Relaxed structures from a DFT study of an adlayer of Al(CH3) on Ru(10-11)

They can include metastable forms and reference structures, such as a clean host or a free molecule. Learned potentials proposed many of the starting structures, and made any amorphous part.

A slab (Al6C6H18Ru56), relaxed in rev-vdW-DF2 with the first 28 atoms held:
86
Lattice="9.7555 0 0 -4.8777 9.4871 0 0 0 25" pbc="T T F"
Ru 3.493 0 6
Ru 8.371 1.355 6
Ru 3.493 2.711 6
Ru -1.385 4.066 6
Ru 3.493 5.421 6
Ru -1.385 6.777 6
Ru 3.493 8.132 6
Ru 0.866 0 6.343
Ru 5.743 1.355 6.343
Ru 0.866 2.711 6.343
Ru 5.744 4.066 6.343
Ru 0.866 5.421 6.343
Ru 5.744 6.777 6.343
Ru 0.866 8.132 6.343
Ru 7.241 0 8.058
Ru 2.363 1.355 8.058
Ru 7.241 2.711 8.058
Ru 2.363 4.066 8.058
Ru -2.515 5.421 8.058
Ru 2.363 6.777 8.058
Ru -2.515 8.132 8.058
Ru 4.614 0 8.401
Ru -0.264 1.355 8.401
Ru 4.614 2.711 8.401
Ru -0.264 4.066 8.401
Ru 4.614 5.421 8.401
Ru -0.264 6.777 8.401
Ru 4.614 8.132 8.401
Ru 1.218 0.002 10.104
Ru 1.212 2.712 10.102
Ru 1.216 5.426 10.102
Ru 6.105 6.771 10.084
Ru 1.227 8.144 10.083
Ru 6.091 1.361 10.156
Ru 6.09 4.063 10.161
Ru 8.344 0.001 10.464
Ru 3.489 1.378 10.523
Ru 8.33 2.713 10.504
Ru 3.489 4.049 10.528
Ru -1.415 5.423 10.466
Ru 3.473 6.762 10.481
Ru -1.404 8.153 10.48
Ru 0.153 1.326 12.128
Ru 0.153 4.1 12.13
Ru 0.119 6.798 12.11
Ru 4.996 8.111 12.115
Ru 5.032 5.442 12.168
Ru 0.153 9.471 12.168
Ru 5.01 2.714 12.318
Ru 2.317 5.489 12.43
Ru -2.569 6.817 12.429
Ru 2.307 8.099 12.428
Ru -2.563 9.424 12.431
Ru 2.298 2.715 12.508
Ru 7.281 1.328 12.57
Ru 7.285 4.097 12.574
Al 3.774 1.22 14.073
Al -0.571 2.712 14.108
Al 3.776 4.208 14.076
Al -0.954 5.591 14.085
Al 3.92 9.325 14.082
Al 6.356 2.708 14.495
C 3.571 0.684 15.967
C 0.07 2.709 15.988
C 3.575 4.741 15.971
H 2.785 5.51 16.009
C -0.786 6.067 15.991
C 4.079 8.845 15.989
H -2.096 9.402 16.004
H 0.705 1.822 16.138
H 0.699 3.599 16.143
H -1.246 7.055 16.147
H 3.624 7.853 16.139
H 0.274 6.14 16.282
H 5.137 8.778 16.288
H 4.497 0.237 16.361
H 4.501 5.186 16.365
C 6.295 2.709 16.471
H 3.268 1.512 16.625
H 3.273 3.912 16.628
H 8.455 0.074 16.655
H -1.278 5.346 16.66
H -0.714 2.704 16.756
H 6.81 1.817 16.858
H 5.273 2.712 16.866
H 6.814 3.6 16.857

A slab (Al6C6H18Ru56), relaxed in rev-vdW-DF2 with the first 28 atoms held:
86
Lattice="9.7555 0 0 -4.8777 9.4871 0 0 0 25" pbc="T T F"
Ru 3.493 0 6
Ru 8.371 1.355 6
Ru 3.493 2.711 6
Ru -1.385 4.066 6
Ru 3.493 5.421 6
Ru -1.385 6.777 6
Ru 3.493 8.132 6
Ru 0.866 0 6.343
Ru 5.743 1.355 6.343
Ru 0.866 2.711 6.343
Ru 5.744 4.066 6.343
Ru 0.866 5.421 6.343
Ru 5.744 6.777 6.343
Ru 0.866 8.132 6.343
Ru 7.241 0 8.058
Ru 2.363 1.355 8.058
Ru 7.241 2.711 8.058
Ru 2.363 4.066 8.058
Ru -2.515 5.421 8.058
Ru 2.363 6.777 8.058
Ru -2.515 8.132 8.058
Ru 4.614 0 8.401
Ru -0.264 1.355 8.401
Ru 4.614 2.711 8.401
Ru -0.264 4.066 8.401
Ru 4.614 5.421 8.401
Ru -0.264 6.777 8.401
Ru 4.614 8.132 8.401
Ru 1.214 0.004 10.114
Ru 6.08 1.363 10.12
Ru 1.223 2.708 10.071
Ru 6.094 4.069 10.084
Ru 1.221 5.424 10.117
Ru 6.094 6.778 10.123
Ru 1.217 8.138 10.121
Ru 3.48 1.347 10.509
Ru 8.324 2.709 10.481
Ru 3.498 4.064 10.492
Ru -1.411 5.447 10.469
Ru 3.469 6.784 10.5
Ru -1.411 8.138 10.522
Ru 3.465 9.48 10.481
Ru 0.153 1.36 12.115
Ru 0.131 4.058 12.094
Ru 5.036 5.424 12.15
Ru 5.031 0.013 12.198
Ru 4.99 2.721 12.229
Ru 0.163 6.763 12.171
Ru 5.028 8.131 12.178
Ru 2.278 2.759 12.394
Ru 2.337 5.382 12.45
Ru 7.257 1.356 12.481
Ru 7.239 4.081 12.454
Ru -2.533 6.777 12.547
Ru 2.34 8.133 12.54
Ru -2.554 9.483 12.513
Al 8.834 0.145 14.099
Al 3.728 1.53 14.085
Al -0.927 5.222 14.091
Al 3.943 6.668 14.072
Al -0.872 8.13 14.109
Al 6.417 2.812 14.412
C 3.082 1.891 15.926
H 2.587 2.877 15.9
C -0.361 4.851 15.948
C 9.137 0.284 16.046
C 3.973 6.278 16.008
H -0.246 3.761 16.055
H 0.624 5.306 16.132
C -0.536 8.213 16.063
H 2.321 1.141 16.191
H 3.709 5.22 16.163
H -0.323 1.316 16.296
H 0.266 7.509 16.329
C 6.413 2.796 16.381
H 4.977 6.448 16.428
H 5.067 9.1 16.375
H -0.212 9.219 16.368
H 8.231 0.04 16.623
H 3.256 6.897 16.568
H 3.847 1.908 16.712
H -1.059 5.209 16.721
H -1.43 7.956 16.654
H 6.142 1.804 16.774
H 7.413 3.049 16.759
H 5.697 3.533 16.776

A slab (Al7C7H21Ru56), relaxed in rev-vdW-DF2 with the first 28 atoms held:
91
Lattice="9.7555 0 0 -4.8777 9.4871 0 0 0 25" pbc="T T F"
Ru 3.493 0 6
Ru 8.371 1.355 6
Ru 3.493 2.711 6
Ru -1.385 4.066 6
Ru 3.493 5.421 6
Ru -1.385 6.777 6
Ru 3.493 8.132 6
Ru 0.866 0 6.343
Ru 5.743 1.355 6.343
Ru 0.866 2.711 6.343
Ru 5.744 4.066 6.343
Ru 0.866 5.421 6.343
Ru 5.744 6.777 6.343
Ru 0.866 8.132 6.343
Ru 7.241 0 8.058
Ru 2.363 1.355 8.058
Ru 7.241 2.711 8.058
Ru 2.363 4.066 8.058
Ru -2.515 5.421 8.058
Ru 2.363 6.777 8.058
Ru -2.515 8.132 8.058
Ru 4.614 0 8.401
Ru -0.264 1.355 8.401
Ru 4.614 2.711 8.401
Ru -0.264 4.066 8.401
Ru 4.614 5.421 8.401
Ru -0.264 6.777 8.401
Ru 4.614 8.132 8.401
Ru 6.084 1.361 10.106
Ru 6.088 4.072 10.105
Ru 1.229 5.415 10.075
Ru 6.101 6.785 10.103
Ru 1.222 8.135 10.097
Ru 1.216 0.009 10.163
Ru 1.21 2.708 10.16
Ru -1.415 8.139 10.446
Ru 8.373 0.025 10.519
Ru 3.451 1.358 10.511
Ru 8.36 2.697 10.53
Ru 3.465 4.071 10.475
Ru -1.402 5.399 10.458
Ru 3.503 6.798 10.492
Ru 5.026 2.743 12.142
Ru 0.125 6.761 12.085
Ru 0.151 9.457 12.129
Ru 0.141 4.09 12.161
Ru 4.972 5.435 12.192
Ru 4.997 8.128 12.209
Ru 0.127 1.359 12.314
Ru 7.206 4.124 12.435
Ru 2.283 5.459 12.411
Ru -2.475 6.74 12.423
Ru 2.297 8.075 12.417
Ru 7.17 1.364 12.5
Ru 2.391 2.732 12.554
Ru -2.456 9.461 12.579
Al 4.291 1.348 14.111
Al -1.084 2.851 14.075
Al 3.833 4.214 14.098
Al -0.929 7.927 14.101
Al 3.762 9.355 14.078
Al 5.657 6.822 14.294
Al 1.472 1.338 14.491
C 4.854 1.495 16.01
C -1.225 3.375 15.979
C 3.5 4.585 16.015
C -0.492 7.49 15.977
H 2.658 8.091 15.98
C 3.246 9.024 15.966
H 5.697 2.205 16.054
H -2.061 4.088 16.066
H 3.127 5.616 16.122
H -0.724 6.426 16.142
H 0.584 7.632 16.156
H 7.474 0.346 16.331
H -0.308 3.887 16.312
C 5.87 6.861 16.252
H 5.214 0.523 16.376
H 2.702 3.913 16.362
C 1.404 1.284 16.47
H -3.375 7.791 16.542
H 6.508 6.02 16.569
H 4.075 1.851 16.696
H 8.333 2.534 16.659
H 4.371 4.457 16.673
H -1.045 8.082 16.721
H 4.085 8.902 16.661
H 2.081 0.501 16.843
H 4.923 6.801 16.8
H 0.398 1.085 16.856
H 1.737 2.243 16.893

A slab (Al7C7H21Ru56), relaxed in rev-vdW-DF2 with the first 28 atoms held:
91
Lattice="9.7555 0 0 -4.8777 9.4871 0 0 0 25" pbc="T T F"
Ru 3.493 0 6
Ru 8.371 1.355 6
Ru 3.493 2.711 6
Ru -1.385 4.066 6
Ru 3.493 5.421 6
Ru -1.385 6.777 6
Ru 3.493 8.132 6
Ru 0.866 0 6.343
Ru 5.743 1.355 6.343
Ru 0.866 2.711 6.343
Ru 5.744 4.066 6.343
Ru 0.866 5.421 6.343
Ru 5.744 6.777 6.343
Ru 0.866 8.132 6.343
Ru 7.241 0 8.058
Ru 2.363 1.355 8.058
Ru 7.241 2.711 8.058
Ru 2.363 4.066 8.058
Ru -2.515 5.421 8.058
Ru 2.363 6.777 8.058
Ru -2.515 8.132 8.058
Ru 4.614 0 8.401
Ru -0.264 1.355 8.401
Ru 4.614 2.711 8.401
Ru -0.264 4.066 8.401
Ru 4.614 5.421 8.401
Ru -0.264 6.777 8.401
Ru 4.614 8.132 8.401
Ru 6.092 1.371 10.104
Ru 1.213 2.704 10.111
Ru 6.102 4.073 10.108
Ru 1.214 5.422 10.119
Ru 6.087 6.779 10.129
Ru 1.212 8.134 10.115
Ru -3.649 9.486 10.113
Ru 8.375 0.009 10.495
Ru 3.471 1.369 10.476
Ru 8.358 2.707 10.476
Ru 3.492 4.063 10.498
Ru -1.42 5.435 10.505
Ru 3.472 6.783 10.479
Ru -1.419 8.118 10.503
Ru 5.02 0.02 12.144
Ru 0.123 1.339 12.198
Ru 4.997 2.73 12.198
Ru 0.139 4.051 12.168
Ru 4.992 5.428 12.175
Ru 0.146 6.774 12.172
Ru 4.994 8.134 12.181
Ru 7.188 1.31 12.413
Ru 2.315 2.763 12.43
Ru 2.316 5.397 12.437
Ru 2.313 8.164 12.433
Ru 2.409 0.021 12.505
Ru 7.271 4.043 12.498
Ru -2.527 6.785 12.556
Al 3.887 6.788 14.033
Al 3.856 1.525 14.093
Al -1.041 2.528 14.084
Al -0.937 5.363 14.117
Al -0.861 8.188 14.106
Al 5.619 4.245 14.309
Al -4.123 9.344 14.313
H 7.957 0.837 15.852
C 8.294 1.885 15.918
C 3.228 6.817 15.9
C 3.645 1.99 16.01
H 2.609 7.718 16.039
C -0.243 8.398 15.985
H 3.051 2.915 16.094
C -0.622 5.204 16.076
H 2.58 5.938 16.053
H 0.337 9.328 16.09
C 5.633 4.613 16.25
H 0.428 7.568 16.238
H 7.458 2.469 16.326
H 0.442 5.381 16.294
C -4.069 9.088 16.269
H 6.079 5.61 16.4
H 3.11 1.189 16.536
H 4.598 2.146 16.534
H -0.88 4.212 16.465
H -3.432 8.214 16.487
H -0.629 1.934 16.634
H -1.21 5.94 16.644
H 4.631 4.613 16.695
H 4.012 6.808 16.665
H -1.056 8.42 16.726
H 4.701 8.915 16.716
H 1.253 0.476 16.765
H 6.249 3.893 16.806

A slab (Al7C7H21Ru56), relaxed in rev-vdW-DF2 with the first 28 atoms held:
91
Lattice="9.7555 0 0 -4.8777 9.4871 0 0 0 25" pbc="T T F"
Ru 3.493 0 6
Ru 8.371 1.355 6
Ru 3.493 2.711 6
Ru -1.385 4.066 6
Ru 3.493 5.421 6
Ru -1.385 6.777 6
Ru 3.493 8.132 6
Ru 0.866 0 6.343
Ru 5.743 1.355 6.343
Ru 0.866 2.711 6.343
Ru 5.744 4.066 6.343
Ru 0.866 5.421 6.343
Ru 5.744 6.777 6.343
Ru 0.866 8.132 6.343
Ru 7.241 0 8.058
Ru 2.363 1.355 8.058
Ru 7.241 2.711 8.058
Ru 2.363 4.066 8.058
Ru -2.515 5.421 8.058
Ru 2.363 6.777 8.058
Ru -2.515 8.132 8.058
Ru 4.614 0 8.401
Ru -0.264 1.355 8.401
Ru 4.614 2.711 8.401
Ru -0.264 4.066 8.401
Ru 4.614 5.421 8.401
Ru -0.264 6.777 8.401
Ru 4.614 8.132 8.401
Ru 1.211 0.003 10.107
Ru 1.208 2.71 10.107
Ru 1.22 5.425 10.096
Ru 6.101 6.775 10.105
Ru 1.229 8.143 10.075
Ru 6.086 1.361 10.156
Ru 6.094 4.062 10.167
Ru -1.416 5.416 10.447
Ru 3.481 1.376 10.528
Ru 8.329 2.711 10.509
Ru 3.494 4.049 10.524
Ru 3.503 6.761 10.493
Ru -1.405 8.16 10.457
Ru 3.47 9.486 10.473
Ru 0.146 1.328 12.14
Ru 0.153 4.099 12.13
Ru 0.123 6.792 12.082
Ru 4.997 5.43 12.213
Ru 4.972 8.122 12.193
Ru 0.139 9.465 12.159
Ru 5.006 2.715 12.316
Ru 2.298 5.484 12.418
Ru -2.474 6.816 12.424
Ru 2.281 8.102 12.408
Ru -2.552 9.434 12.438
Ru 2.294 2.708 12.499
Ru 7.264 1.339 12.551
Ru 7.305 4.096 12.584
Al 3.796 1.219 14.074
Al -0.586 2.72 14.111
Al 3.762 4.205 14.082
Al -0.926 5.629 14.104
Al 3.83 9.345 14.095
Al 5.652 6.745 14.294
Al 6.351 2.733 14.492
C 3.662 0.68 15.974
C -0.014 2.567 16.008
C 3.265 4.519 15.978
H 2.659 5.441 16.005
C -0.495 6.052 15.984
C 3.473 8.97 16.008
H 0.8 1.825 16.054
H 3.116 7.933 16.109
H -2.038 9.437 16.052
H 0.585 5.934 16.158
H -0.752 7.107 16.168
H 7.535 0.14 16.34
H 4.587 0.18 16.304
H 2.637 3.697 16.349
C 5.867 6.721 16.252
H 0.389 3.529 16.356
C 6.285 2.787 16.471
H 6.398 5.804 16.549
H -3.271 7.577 16.565
H 3.448 1.511 16.661
H -0.801 2.254 16.705
H 4.112 4.654 16.66
H -1.029 5.434 16.721
H 4.331 9.113 16.679
H 6.923 3.605 16.84
H 4.918 6.763 16.799
H 6.667 1.849 16.896
H 5.271 2.937 16.859

A slab (Al7C7H21Ru56), relaxed in rev-vdW-DF2 with the first 28 atoms held:
91
Lattice="9.7555 0 0 -4.8777 9.4871 0 0 0 25" pbc="T T F"
Ru 3.493 0 6
Ru 8.371 1.355 6
Ru 3.493 2.711 6
Ru -1.385 4.066 6
Ru 3.493 5.421 6
Ru -1.385 6.777 6
Ru 3.493 8.132 6
Ru 0.866 0 6.343
Ru 5.743 1.355 6.343
Ru 0.866 2.711 6.343
Ru 5.744 4.066 6.343
Ru 0.866 5.421 6.343
Ru 5.744 6.777 6.343
Ru 0.866 8.132 6.343
Ru 7.241 0 8.058
Ru 2.363 1.355 8.058
Ru 7.241 2.711 8.058
Ru 2.363 4.066 8.058
Ru -2.515 5.421 8.058
Ru 2.363 6.777 8.058
Ru -2.515 8.132 8.058
Ru 4.614 0 8.401
Ru -0.264 1.355 8.401
Ru 4.614 2.711 8.401
Ru -0.264 4.066 8.401
Ru 4.614 5.421 8.401
Ru -0.264 6.777 8.401
Ru 4.614 8.132 8.401
Ru 6.091 1.371 10.104
Ru 1.213 2.705 10.111
Ru 6.102 4.073 10.108
Ru 1.214 5.422 10.119
Ru 6.087 6.779 10.129
Ru 1.212 8.134 10.114
Ru -3.649 9.486 10.113
Ru 8.375 0.009 10.495
Ru 3.471 1.369 10.476
Ru 8.358 2.707 10.476
Ru 3.492 4.063 10.499
Ru -1.42 5.435 10.505
Ru 3.472 6.783 10.479
Ru -1.419 8.118 10.503
Ru 5.02 0.02 12.144
Ru 0.123 1.339 12.199
Ru 4.997 2.73 12.199
Ru 0.139 4.051 12.168
Ru 4.992 5.429 12.174
Ru 0.146 6.774 12.172
Ru 4.994 8.134 12.181
Ru 7.188 1.31 12.412
Ru 2.315 2.763 12.43
Ru 2.316 5.397 12.437
Ru 2.313 8.164 12.433
Ru 2.41 0.021 12.505
Ru 7.271 4.043 12.498
Ru -2.527 6.785 12.556
Al 3.886 6.789 14.033
Al 3.856 1.526 14.094
Al -1.042 2.528 14.084
Al -0.937 5.363 14.117
Al -0.86 8.188 14.106
Al 5.62 4.247 14.309
Al -4.124 9.346 14.312
H 7.953 0.84 15.855
C 8.292 1.887 15.919
C 3.229 6.822 15.901
C 3.653 1.988 16.012
H 2.61 7.723 16.038
C -0.24 8.398 15.984
H 3.058 2.913 16.098
C -0.622 5.206 16.076
H 2.583 5.942 16.058
H 0.341 9.327 16.088
C 5.633 4.617 16.25
H 0.429 7.567 16.237
H 7.458 2.474 16.326
H 0.443 5.383 16.292
C -4.068 9.094 16.269
H 6.077 5.615 16.399
H 3.12 1.187 16.539
H 4.609 2.145 16.532
H -0.879 4.214 16.465
H -3.431 8.221 16.488
H -0.63 1.935 16.634
H -1.209 5.941 16.644
H 4.631 4.617 16.694
H 4.014 6.816 16.665
H -1.052 8.423 16.726
H 4.703 8.921 16.718
H 1.255 0.483 16.761
H 6.249 3.898 16.807

A slab (Al8C8H24Ru56), relaxed in rev-vdW-DF2 with the first 28 atoms held:
96
Lattice="9.7555 0 0 -4.8777 9.4871 0 0 0 25" pbc="T T F"
Ru 3.493 0 6
Ru 8.371 1.355 6
Ru 3.493 2.711 6
Ru -1.385 4.066 6
Ru 3.493 5.421 6
Ru -1.385 6.777 6
Ru 3.493 8.132 6
Ru 0.866 0 6.343
Ru 5.743 1.355 6.343
Ru 0.866 2.711 6.343
Ru 5.744 4.066 6.343
Ru 0.866 5.421 6.343
Ru 5.744 6.777 6.343
Ru 0.866 8.132 6.343
Ru 7.241 0 8.058
Ru 2.363 1.355 8.058
Ru 7.241 2.711 8.058
Ru 2.363 4.066 8.058
Ru -2.515 5.421 8.058
Ru 2.363 6.777 8.058
Ru -2.515 8.132 8.058
Ru 4.614 0 8.401
Ru -0.264 1.355 8.401
Ru 4.614 2.711 8.401
Ru -0.264 4.066 8.401
Ru 4.614 5.421 8.401
Ru -0.264 6.777 8.401
Ru 4.614 8.132 8.401
Ru 1.231 0.004 10.113
Ru 6.098 1.365 10.085
Ru 6.082 4.074 10.092
Ru 1.212 5.41 10.135
Ru 6.093 6.786 10.092
Ru 1.217 8.123 10.102
Ru 1.209 2.717 10.152
Ru 8.386 0.014 10.487
Ru 3.456 1.36 10.457
Ru -1.38 2.734 10.511
Ru 3.448 4.067 10.497
Ru -1.398 5.412 10.533
Ru 3.469 6.788 10.468
Ru -1.405 8.11 10.476
Ru 5.018 0.006 12.111
Ru 5.021 2.695 12.124
Ru 5.035 5.462 12.113
Ru 0.127 1.338 12.206
Ru 0.149 6.764 12.171
Ru 4.997 8.147 12.185
Ru 0.115 4.063 12.315
Ru 7.183 1.302 12.399
Ru 2.309 8.175 12.42
Ru 2.401 2.723 12.54
Ru 7.159 4.038 12.476
Ru 2.4 5.451 12.541
Ru -2.542 6.805 12.5
Ru -2.454 9.473 12.503
Al 3.895 1.382 14.12
Al -1.106 2.514 14.071
Al 4.303 4.136 14.086
Al -1.201 5.383 14.128
Al 3.854 6.94 14.092
Al -0.776 8.135 14.085
Al 0.776 0.017 14.318
Al 1.467 4.076 14.477
H 7.745 0.934 15.849
H 0.737 7.027 15.811
C 0.156 7.959 15.831
C 8.036 1.996 15.889
H 0.874 8.789 15.894
C 4.838 4.416 15.976
H 5.426 5.339 16.044
C 3.594 7.289 16.028
C 4.114 1.37 16.099
H 7.134 2.574 16.129
C -1.64 5.491 16.07
H -2.342 6.33 16.209
H 3.113 8.267 16.171
C 0.952 0.112 16.28
H 5.484 3.588 16.291
H 5.175 1.382 16.383
H -2.148 4.577 16.399
H 2.915 6.527 16.434
H 3.657 0.48 16.543
C 1.327 4.027 16.454
H 1.415 1.072 16.552
H 3.637 2.246 16.55
H 4.519 7.266 16.616
H -3.253 8.795 16.622
H -0.994 2.123 16.703
H 4.008 4.49 16.689
H -0.778 5.662 16.721
H -0.468 7.966 16.734
H 0.007 0.019 16.824
H 0.336 3.702 16.791
H 2.07 3.338 16.879
H 1.511 5.025 16.882

A slab (Al8C8H24Ru56), relaxed in rev-vdW-DF2 with the first 28 atoms held:
96
Lattice="9.7555 0 0 -4.8777 9.4871 0 0 0 25" pbc="T T F"
Ru 3.493 0 6
Ru 8.371 1.355 6
Ru 3.493 2.711 6
Ru -1.385 4.066 6
Ru 3.493 5.421 6
Ru -1.385 6.777 6
Ru 3.493 8.132 6
Ru 0.866 0 6.343
Ru 5.743 1.355 6.343
Ru 0.866 2.711 6.343
Ru 5.744 4.066 6.343
Ru 0.866 5.421 6.343
Ru 5.744 6.777 6.343
Ru 0.866 8.132 6.343
Ru 7.241 0 8.058
Ru 2.363 1.355 8.058
Ru 7.241 2.711 8.058
Ru 2.363 4.066 8.058
Ru -2.515 5.421 8.058
Ru 2.363 6.777 8.058
Ru -2.515 8.132 8.058
Ru 4.614 0 8.401
Ru -0.264 1.355 8.401
Ru 4.614 2.711 8.401
Ru -0.264 4.066 8.401
Ru 4.614 5.421 8.401
Ru -0.264 6.777 8.401
Ru 4.614 8.132 8.401
Ru 1.214 0.002 10.101
Ru 1.203 2.714 10.103
Ru 1.213 5.427 10.101
Ru 6.104 6.774 10.105
Ru 1.225 8.14 10.104
Ru 6.088 1.365 10.156
Ru 6.088 4.061 10.161
Ru 8.343 0.004 10.454
Ru 3.487 1.377 10.522
Ru 8.322 2.713 10.514
Ru 3.486 4.052 10.524
Ru -1.415 5.42 10.457
Ru 3.501 6.756 10.468
Ru -1.377 8.158 10.467
Ru 0.143 1.329 12.129
Ru 0.147 4.098 12.13
Ru 4.986 5.428 12.198
Ru 0.106 6.79 12.161
Ru 4.983 8.121 12.162
Ru 0.107 9.484 12.196
Ru 4.998 2.714 12.31
Ru 2.306 5.472 12.422
Ru -2.498 6.817 12.424
Ru 2.379 8.098 12.423
Ru -2.575 9.445 12.421
Ru 2.283 2.713 12.483
Ru 7.281 1.337 12.563
Ru 7.285 4.088 12.567
Al 3.767 1.227 14.075
Al -0.608 2.714 14.094
Al 3.766 4.197 14.077
Al -0.996 5.573 14.114
Al 3.884 9.342 14.111
Al 5.615 6.703 14.283
Al 0.746 8.212 14.284
Al 6.342 2.713 14.486
C 3.261 0.869 15.962
C -0.004 2.734 15.977
C 3.271 4.515 15.974
H 2.703 5.46 16.015
H -2.142 9.386 15.985
H 0.613 1.846 16.149
H 0.622 3.621 16.126
C -0.854 5.724 16.084
C 4.042 9.221 16.083
C 5.764 6.609 16.245
C 0.912 8.309 16.245
H 2.561 1.637 16.314
H 2.614 3.713 16.332
H 0.184 5.677 16.438
H -1.291 6.668 16.427
H 3.61 8.282 16.445
H -4.671 9.272 16.423
C 6.221 2.71 16.466
H 6.235 5.657 16.52
H 1.378 9.265 16.516
H 8.374 0.557 16.561
H -1.406 4.907 16.567
H -3.351 7.422 16.617
H 1.566 7.501 16.607
H 4.1 0.82 16.665
H -0.799 2.747 16.733
H 4.12 4.596 16.663
H 5.187 2.686 16.83
H 4.799 6.676 16.756
H -0.045 8.231 16.769
H 6.745 1.836 16.879
H 6.704 3.608 16.878

A slab (Al8C8H24Ru56), relaxed in rev-vdW-DF2 with the first 28 atoms held:
96
Lattice="9.7555 0 0 -4.8777 9.4871 0 0 0 25" pbc="T T F"
Ru 3.493 0 6
Ru 8.371 1.355 6
Ru 3.493 2.711 6
Ru -1.385 4.066 6
Ru 3.493 5.421 6
Ru -1.385 6.777 6
Ru 3.493 8.132 6
Ru 0.866 0 6.343
Ru 5.743 1.355 6.343
Ru 0.866 2.711 6.343
Ru 5.744 4.066 6.343
Ru 0.866 5.421 6.343
Ru 5.744 6.777 6.343
Ru 0.866 8.132 6.343
Ru 7.241 0 8.058
Ru 2.363 1.355 8.058
Ru 7.241 2.711 8.058
Ru 2.363 4.066 8.058
Ru -2.515 5.421 8.058
Ru 2.363 6.777 8.058
Ru -2.515 8.132 8.058
Ru 4.614 0 8.401
Ru -0.264 1.355 8.401
Ru 4.614 2.711 8.401
Ru -0.264 4.066 8.401
Ru 4.614 5.421 8.401
Ru -0.264 6.777 8.401
Ru 4.614 8.132 8.401
Ru 1.214 0.001 10.101
Ru 1.203 2.713 10.103
Ru 1.213 5.427 10.1
Ru 6.105 6.774 10.106
Ru 1.225 8.141 10.103
Ru 6.088 1.365 10.156
Ru 6.089 4.061 10.161
Ru 8.343 0.003 10.455
Ru 3.487 1.378 10.522
Ru 8.322 2.712 10.514
Ru 3.486 4.052 10.524
Ru -1.415 5.42 10.456
Ru 3.502 6.757 10.468
Ru -1.377 8.158 10.467
Ru 0.143 1.327 12.129
Ru 0.146 4.096 12.13
Ru 4.987 5.429 12.198
Ru 0.106 6.79 12.16
Ru 4.984 8.121 12.163
Ru 0.106 9.485 12.197
Ru 4.998 2.716 12.31
Ru 2.306 5.472 12.42
Ru -2.495 6.817 12.425
Ru 2.377 8.098 12.422
Ru -2.574 9.445 12.423
Ru 2.283 2.714 12.483
Ru 7.281 1.337 12.564
Ru 7.286 4.088 12.566
Al 3.767 1.232 14.078
Al -0.607 2.708 14.094
Al 3.767 4.203 14.076
Al -0.99 5.568 14.113
Al 3.878 9.337 14.113
Al 5.624 6.702 14.285
Al 0.737 8.211 14.282
Al 6.342 2.716 14.486
C 3.27 0.925 15.976
C -0.001 2.686 15.976
C 3.267 4.571 15.963
H 2.749 5.545 15.984
H -2.183 9.472 16.02
H 0.62 1.796 16.125
H 0.623 3.57 16.146
C -0.824 5.688 16.084
C 4.014 9.187 16.084
C 5.803 6.614 16.245
C 0.875 8.312 16.245
H 2.618 1.734 16.329
H 2.563 3.81 16.322
H 0.22 5.636 16.42
H -1.254 6.626 16.45
H 3.576 8.242 16.425
H -4.705 9.233 16.441
C 6.223 2.722 16.466
H 6.27 5.659 16.517
H 1.344 9.265 16.521
H 8.338 0.516 16.566
H -1.368 4.864 16.562
H -3.297 7.424 16.599
H 1.513 7.5 16.624
H 4.117 0.842 16.665
H -0.795 2.679 16.733
H 4.109 4.617 16.663
H 5.189 2.744 16.831
H 4.849 6.695 16.775
H -0.093 8.247 16.751
H 6.709 1.827 16.881
H 6.745 3.599 16.877

A slab (Al8C8H24Ru56), relaxed in rev-vdW-DF2 with the first 28 atoms held:
96
Lattice="9.7555 0 0 -4.8777 9.4871 0 0 0 25" pbc="T T F"
Ru 3.493 0 6
Ru 8.371 1.355 6
Ru 3.493 2.711 6
Ru -1.385 4.066 6
Ru 3.493 5.421 6
Ru -1.385 6.777 6
Ru 3.493 8.132 6
Ru 0.866 0 6.343
Ru 5.743 1.355 6.343
Ru 0.866 2.711 6.343
Ru 5.744 4.066 6.343
Ru 0.866 5.421 6.343
Ru 5.744 6.777 6.343
Ru 0.866 8.132 6.343
Ru 7.241 0 8.058
Ru 2.363 1.355 8.058
Ru 7.241 2.711 8.058
Ru 2.363 4.066 8.058
Ru -2.515 5.421 8.058
Ru 2.363 6.777 8.058
Ru -2.515 8.132 8.058
Ru 4.614 0 8.401
Ru -0.264 1.355 8.401
Ru 4.614 2.711 8.401
Ru -0.264 4.066 8.401
Ru 4.614 5.421 8.401
Ru -0.264 6.777 8.401
Ru 4.614 8.132 8.401
Ru 6.088 1.37 10.131
Ru 1.206 2.707 10.094
Ru 1.22 5.418 10.085
Ru 6.108 6.777 10.113
Ru 1.217 8.146 10.102
Ru -3.662 9.483 10.095
Ru 6.087 4.064 10.154
Ru 3.477 1.37 10.533
Ru 8.327 2.711 10.496
Ru 3.497 4.05 10.515
Ru -1.422 5.42 10.457
Ru 3.507 6.769 10.488
Ru -1.407 8.158 10.476
Ru 3.473 9.48 10.467
Ru 0.155 1.317 12.112
Ru 0.144 4.084 12.125
Ru 0.139 6.773 12.11
Ru 5.026 0.017 12.17
Ru 5.006 5.442 12.207
Ru 4.996 8.119 12.185
Ru 4.993 2.721 12.316
Ru 2.305 5.481 12.399
Ru 2.308 8.096 12.418
Ru 7.272 1.329 12.541
Ru 2.282 2.742 12.474
Ru 7.282 4.056 12.542
Ru -2.454 6.791 12.502
Ru -2.543 9.466 12.503
Al 3.679 1.401 14.128
Al -0.577 2.643 14.086
Al 3.771 4.271 14.073
Al -0.982 5.398 14.122
Al -0.782 8.132 14.084
Al 3.856 9.329 14.091
Al 5.654 6.77 14.318
Al 6.346 2.708 14.479
H 2.873 5.856 15.847
C 0.145 8.31 15.832
H 0.725 9.242 15.813
C 3.166 4.795 15.892
H 0.865 7.481 15.898
H 0.564 1.432 16.025
C -0.028 2.353 15.969
C 3.58 8.982 16.024
C 3.251 1.302 16.073
H 2.265 4.22 16.142
C -0.754 5.404 16.099
H 2.555 0.46 16.221
H 3.101 8.002 16.165
H 0.62 3.181 16.281
C 5.837 6.686 16.28
H 7.773 0.255 16.423
H 2.739 2.215 16.4
H 0.31 5.399 16.376
C 6.215 2.767 16.457
H -1.219 4.522 16.55
H 6.302 5.729 16.557
H -1.214 6.289 16.55
H -3.245 7.494 16.614
H 4.5 9.01 16.622
H 4.118 1.14 16.72
H -0.85 2.274 16.692
H 3.895 4.674 16.703
H -0.481 8.303 16.733
H 5.229 3.109 16.794
H 4.894 6.781 16.826
H 6.385 1.769 16.89
H 6.969 3.447 16.875
